Relaxed structures from a DFT study of Ni substituting for Cu at the (101)[010] symmetric tilt grain boundary in θ-CuAl2

They can include metastable forms and reference structures, such as a clean host or a free molecule. Learned potentials proposed many of the starting structures, and made any amorphous part.

A bicrystal and its third vector (Al112Cu55Ni), relaxed in r2SCAN:
168
Lattice="9.0021 -3.8423 -0.0003 6.0014 7.6847 0.0026 0.0022 0.0073 26.4708" pbc="T T T"
Cu 6.038 -1.51 0
Al 4.074 0.078 -0.001
Al 10.076 0.079 0.002
Al 0.998 0.953 0.001
Al 6.997 0.955 0.002
Cu 3.037 2.332 0
Cu 9.038 2.332 0.003
Al 7.075 3.921 0.006
Al 3.998 4.797 0.003
Al 10 4.796 0.003
Cu 6.038 6.175 0.003
Al 8.061 -1.41 1.562
Al 5.062 2.432 1.563
Al 11.062 2.431 1.563
Al 8.061 6.273 1.564
Cu 8.963 -3.808 1.953
Cu 5.963 0.035 1.954
Cu 11.967 0.036 1.954
Cu 8.966 3.878 1.955
Al 2.092 1.571 2.362
Al 8.092 1.572 2.364
Al 5.092 5.414 2.366
Al 11.094 5.413 2.365
Al 3.964 0.067 3.491
Al 9.966 0.067 3.49
Al 6.965 3.911 3.493
Al 12.966 3.911 3.496
Cu 8.997 -2.267 3.801
Cu 5.996 1.576 3.804
Cu 11.998 1.577 3.804
Cu 8.999 5.418 3.805
Al 6.957 -0.774 4.167
Al 3.959 3.072 4.167
Al 9.961 3.071 4.169
Al 6.96 6.913 4.167
Al 2.037 1.579 5.348
Al 8.037 1.577 5.348
Al 5.041 5.423 5.357
Al 11.039 5.421 5.362
Cu 3.002 -0.764 5.684
Cu 9 -0.768 5.684
Cu 6.002 3.081 5.686
Cu 12.005 3.078 5.692
Al 8.038 -3.103 6.029
Al 5.043 0.741 6.028
Al 11.046 0.735 6.025
Al 8.046 4.581 6.034
Al 6.961 -0.761 7.215
Al 3.971 3.094 7.219
Al 9.97 3.083 7.213
Al 6.968 6.933 7.215
Cu 9.007 0.745 7.55
Cu 3.007 0.754 7.553
Cu 6.021 4.594 7.565
Cu 11.996 4.586 7.577
Al 3.962 -1.593 7.892
Al 9.973 -1.599 7.884
Al 6.972 2.246 7.877
Al 12.978 2.25 7.89
Al 8.043 -3.081 9.08
Al 5.051 0.762 9.078
Al 11.057 0.751 9.064
Al 8.062 4.582 9.115
Cu 6.002 -1.587 9.443
Cu 9.014 2.233 9.418
Cu 3.015 2.252 9.438
Cu 6.011 6.102 9.437
Al 2.059 -0.085 9.749
Al 8.039 -0.093 9.74
Al 5.042 3.763 9.753
Al 10.999 3.762 9.801
Al 3.892 -1.642 10.898
Al 9.923 -1.583 10.873
Al 6.956 2.289 10.877
Al 12.924 2.27 10.876
Cu 6.047 -0.028 11.277
Cu 3.036 3.808 11.279
Ni 9.004 3.778 11.277
Cu 6.061 7.633 11.286
Al 6.97 -2.418 11.675
Al 3.952 1.412 11.679
Al 9.947 1.454 11.657
Al 7.005 5.23 11.665
Al 10.904 3.765 13.038
Cu 8.977 -2.341 13.234
Al 5.011 -0.938 13.229
Al 10.995 -0.929 13.232
Al 1.944 -0.077 13.244
Al 7.945 -0.077 13.234
Cu 5.984 1.511 13.234
Cu 11.984 1.518 13.234
Al 8.04 2.903 13.219
Al 14.049 2.854 13.231
Al 4.939 3.762 13.224
Cu 8.983 5.354 13.254
Al 6.935 -2.45 14.774
Al 3.955 1.415 14.785
Al 9.967 1.428 14.785
Al 6.96 5.248 14.803
Cu 6.055 -0.038 15.181
Cu 3.052 3.808 15.179
Cu 9.058 3.805 15.19
Cu 6.046 7.648 15.187
Al 3.926 -1.576 15.59
Al 9.925 -1.575 15.594
Al 6.933 2.271 15.578
Al 12.927 2.271 15.595
Al 2.051 -0.07 16.718
Al 8.052 -0.069 16.721
Al 5.056 3.769 16.72
Al 11.053 3.771 16.732
Cu 6.021 -1.579 17.028
Cu 3.02 2.265 17.028
Cu 9.021 2.263 17.033
Cu 6.02 6.107 17.035
Al 8.059 -3.07 17.393
Al 5.058 0.771 17.39
Al 11.059 0.768 17.396
Al 8.06 4.611 17.403
Al 3.981 -1.579 18.584
Al 9.981 -1.581 18.586
Al 6.978 2.261 18.585
Al 12.979 2.262 18.586
Cu 3.015 0.764 18.912
Cu 9.015 0.763 18.915
Cu 6.013 4.605 18.917
Cu 12.017 4.607 18.917
Al 6.974 -0.74 19.259
Al 3.972 3.103 19.258
Al 9.974 3.101 19.262
Al 6.975 6.945 19.258
Al 8.05 -3.09 20.444
Al 5.049 0.752 20.443
Al 11.05 0.752 20.448
Al 8.049 4.594 20.446
Cu 3.008 -0.752 20.786
Cu 9.009 -0.751 20.789
Cu 6.007 3.09 20.789
Cu 12.01 3.091 20.791
Al 2.042 1.592 21.117
Al 8.043 1.592 21.12
Al 5.044 5.435 21.121
Al 11.045 5.434 21.121
Al 6.965 -0.759 22.309
Al 3.964 3.084 22.309
Al 9.965 3.083 22.31
Al 6.965 6.926 22.309
Cu 9.004 -2.253 22.672
Cu 6.002 1.589 22.673
Cu 12.004 1.589 22.674
Cu 9.003 5.431 22.672
Al 3.97 0.08 22.98
Al 9.971 0.081 22.983
Al 6.97 3.922 22.983
Al 12.972 3.923 22.984
Al 2.098 1.584 24.109
Al 8.099 1.584 24.112
Al 5.098 5.427 24.113
Al 11.099 5.427 24.112
Cu 8.971 -3.793 24.522
Cu 5.969 0.049 24.522
Cu 11.971 0.049 24.523
Cu 8.969 3.891 24.523
Al 8.067 -1.397 24.913
Al 5.066 2.445 24.914
Al 11.067 2.445 24.915
Al 8.066 6.287 24.914
Al 13.079 3.928 26.47

A bicrystal and its third vector (Al28Cu13Ni), relaxed in r2SCAN:
42
Lattice="3.0007 3.8423 0.0048 -3.0007 3.8423 0.0034 0.0062 0.0281 26.5135" pbc="T T T"
Al 1.085 3.914 0.006
Al -1.987 4.784 0.008
Cu 0.05 6.169 0.009
Al -0.926 2.429 1.577
Cu 2.974 3.873 1.97
Al -0.898 5.408 2.376
Al 0.969 3.907 3.508
Cu 0.003 1.573 3.821
Al -2.04 3.063 4.185
Al -0.956 5.425 5.372
Cu 0 3.082 5.709
Al 2.038 4.586 6.057
Al -2.044 3.085 7.234
Cu -0.007 4.589 7.595
Al 0.947 2.245 7.902
Al 2.04 4.594 9.139
Cu -0.018 6.096 9.442
Al -1.022 3.768 9.819
Al 0.913 2.258 10.917
Ni -0.015 7.66 11.281
Al 0.988 5.322 11.663
Al -1.106 3.814 13.039
Al 2.027 2.961 13.222
Cu -0.027 1.561 13.264
Al 0.934 5.297 14.792
Cu -2.958 3.852 15.199
Al 0.924 2.316 15.585
Al -0.948 3.816 16.742
Cu 0.016 6.153 17.048
Al 2.06 4.66 17.417
Al 0.976 2.302 18.612
Cu 0.017 4.648 18.937
Al -2.026 3.145 19.287
Al 2.055 4.64 20.474
Cu 0.016 3.134 20.821
Al -0.943 5.477 21.149
Al -2.026 3.116 22.343
Cu 0.019 1.624 22.707
Al 0.987 3.956 23.019
Al -0.881 5.459 24.155
Cu -0.011 0.084 24.564
Al -0.912 2.482 24.953
